Relaxed structures: P4/nmm NaMgAs(001) on P212121 As2O5(100)

4 cells of NaMgAs(001) on 1 of As2O5(100), with [010] along [010]; the film is strained by −0.9% and −2.9% in the plane and +1.3% along its normal. The learned potential PET-MAD placed the film on the substrate, for up to three pairs of terminations. DFT then relaxed up to 6 Å on each side of the interface, with the rest of the substrate held and the rest of the film rigid, and the same atoms of each slab alone.

The interface (56 As, 24 Mg, 24 Na and 80 O atoms), relaxed in r2SCAN+rVV10:
184
Lattice="8.477 0 0 0 8.6553 0 0 0 53.76" pbc="T T F"
O 7.46 2.212 6.906
O 1.593 1.236 7.801
O 4.351 1.168 7.853
O 1.888 8.498 8.002
As 8.322 1.661 8.141
As 5.561 5.019 8.173
O 4.284 3.909 8.77
O 8.014 0.108 8.867
As 4.475 2.191 9.079
O 4.971 6.494 9.127
O 6.882 4.634 9.249
O 0.086 2.736 9.474
As 1.028 7.979 9.501
O 6.08 2.087 9.74
O 2.28 6.628 9.755
O 8.324 6.819 10.085
O 3.3 2.152 10.361
As 3.882 6.777 10.376
As 7.144 3.337 10.464
O 1.429 0.397 10.744
O 4.11 8.427 10.724
O 8.43 4.377 11.339
O 5.777 3.91 11.509
As 2.971 0.901 11.613
As 8.202 6.02 11.592
O 7.524 2.022 11.691
O 4.021 5.786 11.734
O 6.591 6.431 11.949
O 1.916 2.174 12.418
O 4.447 1.439 12.532
O 0.958 6.446 12.635
As 5.522 5.154 12.748
As 0.282 1.867 12.811
O 2.687 8.304 12.888
O 0.039 0.206 13.09
O 4.277 4.122 13.573
O 6.922 4.696 13.782
As 4.519 2.456 13.872
As 1.291 7.803 13.901
O 5.162 6.545 13.958
O 0.182 2.88 14.142
O 6.151 2.177 14.292
O 2.326 6.505 14.689
O 8.294 7.207 14.839
O 3.315 2.217 15.023
As 7.186 3.476 15.08
As 3.958 6.784 15.109
O 1.555 0.368 15.199
O 4.2 8.449 15.408
O 8.438 4.534 15.891
O 5.794 3.959 16.1
As 2.948 0.852 16.218
As 8.197 6.199 16.19
O 7.553 2.111 16.276
O 4.056 5.776 16.46
O 6.565 6.478 16.61
O 1.912 2.151 17.007
O 4.421 1.448 17.157
O 0.924 6.438 17.34
As 0.28 1.872 17.427
As 5.529 5.18 17.398
O 2.683 8.287 17.516
O 0.039 0.206 17.725
O 4.277 4.122 18.209
O 6.922 4.696 18.418
As 4.519 2.456 18.508
As 1.291 7.803 18.536
O 5.162 6.545 18.594
O 0.182 2.88 18.777
O 6.151 2.177 18.927
O 2.326 6.505 19.324
O 8.294 7.207 19.474
O 3.315 2.217 19.658
As 7.186 3.476 19.715
As 3.958 6.784 19.744
O 1.555 0.368 19.834
O 4.2 8.449 20.043
O 8.422 4.55 20.537
As 2.938 0.818 20.846
O 5.829 3.929 20.797
As 8.174 6.21 20.826
O 7.607 2.117 20.907
O 4.041 5.713 21.038
O 6.538 6.48 21.224
O 1.932 2.112 21.668
O 4.382 1.35 21.874
As 5.493 5.211 22.03
O 2.646 8.134 21.997
As 0.302 1.829 22.057
O 0.783 6.377 22.096
O 0.044 0.183 22.331
O 4.306 4.067 22.848
As 4.695 2.431 23.109
O 6.886 4.83 23.159
O 5.05 6.564 23.179
As 1.327 7.785 23.153
O 6.342 2.229 23.332
O 0.295 2.809 23.471
O 2.323 6.56 24.018
O 1.819 0.552 24.149
As 7.39 3.587 24.262
O 8.45 7.473 24.337
As 3.978 6.534 24.501
O 3.874 2.168 24.593
O 0.171 4.736 24.989
O 4.26 8.161 25.079
As 3.008 0.808 25.395
O 4.041 5.284 25.535
As 8.199 6.309 25.571
O 6.762 3.072 25.691
O 6.653 6.506 26.052
Na 6.485 0.806 26.543
Na 2.281 4.5 26.847
O 0.87 6.531 26.847
Na 5.699 4.584 26.96
Na 2.17 8.232 27.814
As 0.216 1.779 28.482
As 4.352 1.912 28.491
As 4.212 6.291 28.688
As 0.147 6.191 28.772
Mg 6.501 1.896 29.967
Mg 0.201 3.894 30.018
Mg 2.288 1.881 30.1
Mg 4.342 4.047 30.061
Mg 6.342 6.288 30.105
Mg 4.374 8.452 30.126
Mg 0.129 8.464 30.208
Mg 2.292 6.205 30.362
As 6.561 4.097 31.6
As 6.485 8.428 31.723
As 2.249 3.985 31.757
As 2.26 8.428 31.789
Na 0.138 1.901 32.764
Na 4.376 1.901 32.764
Na 0.138 6.229 32.764
Na 4.376 6.229 32.764
Na 2.257 4.065 34.695
Na 6.495 4.065 34.695
Na 2.257 8.393 34.695
Na 6.495 8.393 34.695
As 0.138 1.901 35.74
As 4.376 1.901 35.74
As 0.138 6.229 35.74
As 4.376 6.229 35.74
Mg 2.257 1.901 37.322
Mg 6.495 1.901 37.322
Mg 0.138 4.065 37.31
Mg 4.376 4.065 37.31
Mg 2.257 6.229 37.322
Mg 6.495 6.229 37.322
Mg 0.138 8.392 37.31
Mg 4.376 8.392 37.31
As 2.257 4.065 38.891
As 6.496 4.065 38.891
As 2.257 8.393 38.891
As 6.496 8.393 38.891
Na 0.138 1.901 39.937
Na 4.376 1.901 39.937
Na 0.138 6.229 39.937
Na 4.376 6.229 39.937
Na 2.257 4.065 41.868
Na 6.495 4.065 41.868
Na 2.257 8.393 41.868
Na 6.495 8.393 41.868
As 0.131 1.903 42.872
As 4.369 1.903 42.872
As 0.131 6.231 42.872
As 4.369 6.231 42.872
Mg 2.249 1.902 44.444
Mg 6.488 1.902 44.444
Mg 0.132 4.066 44.428
Mg 4.37 4.066 44.428
Mg 2.249 6.23 44.444
Mg 6.488 6.23 44.444
Mg 0.132 8.394 44.428
Mg 4.37 8.394 44.428
As 2.252 4.068 46.026
As 6.49 4.068 46.026
As 2.252 8.395 46.026
As 6.49 8.395 46.026
Na 0.134 1.906 46.954
Na 4.372 1.906 46.954
Na 0.134 6.233 46.954
Na 4.372 6.233 46.954

The strained slab of P4/nmm NaMgAs(001) alone (24 As, 24 Mg and 24 Na atoms), relaxed in r2SCAN+rVV10:
72
Lattice="8.477 0 0 0 8.6553 0 0 0 33.6" pbc="T T F"
Na 2.316 4.033 7.094
Na 6.555 4.033 7.094
Na 2.316 8.361 7.094
Na 6.555 8.361 7.094
As 0.196 1.868 8.032
As 4.434 1.868 8.032
As 0.196 6.196 8.032
As 4.434 6.196 8.032
Mg 2.315 1.868 9.647
Mg 6.553 1.868 9.647
Mg 0.196 4.032 9.629
Mg 4.434 4.032 9.629
Mg 2.315 6.196 9.647
Mg 6.553 6.196 9.647
Mg 0.196 8.36 9.629
Mg 4.434 8.36 9.629
As 2.315 4.032 11.216
As 6.553 4.032 11.216
As 2.315 8.36 11.216
As 6.553 8.36 11.216
Na 0.196 1.867 12.246
Na 4.434 1.867 12.246
Na 0.196 6.194 12.246
Na 4.434 6.194 12.246
Na 2.315 4.031 14.178
Na 6.554 4.031 14.178
Na 2.315 8.358 14.178
Na 6.554 8.358 14.178
As 0.196 1.867 15.223
As 4.435 1.867 15.223
As 0.196 6.194 15.223
As 4.435 6.194 15.223
Mg 2.315 1.867 16.805
Mg 6.553 1.867 16.805
Mg 0.196 4.03 16.793
Mg 4.435 4.03 16.793
Mg 2.315 6.194 16.805
Mg 6.553 6.194 16.805
Mg 0.196 8.358 16.793
Mg 4.435 8.358 16.793
As 2.316 4.031 18.374
As 6.554 4.031 18.374
As 2.316 8.358 18.374
As 6.554 8.358 18.374
Na 0.196 1.867 19.419
Na 4.434 1.867 19.419
Na 0.196 6.194 19.419
Na 4.434 6.194 19.419
Na 2.315 4.031 21.351
Na 6.554 4.031 21.351
Na 2.315 8.358 21.351
Na 6.554 8.358 21.351
As 0.189 1.869 22.355
As 4.428 1.869 22.355
As 0.189 6.197 22.355
As 4.428 6.197 22.355
Mg 2.308 1.868 23.927
Mg 6.546 1.868 23.927
Mg 0.19 4.032 23.911
Mg 4.428 4.032 23.911
Mg 2.308 6.195 23.927
Mg 6.546 6.195 23.927
Mg 0.19 8.36 23.911
Mg 4.428 8.36 23.911
As 2.31 4.033 25.509
As 6.548 4.033 25.509
As 2.31 8.361 25.509
As 6.548 8.361 25.509
Na 0.192 1.871 26.437
Na 4.431 1.871 26.437
Na 0.192 6.199 26.437
Na 4.431 6.199 26.437
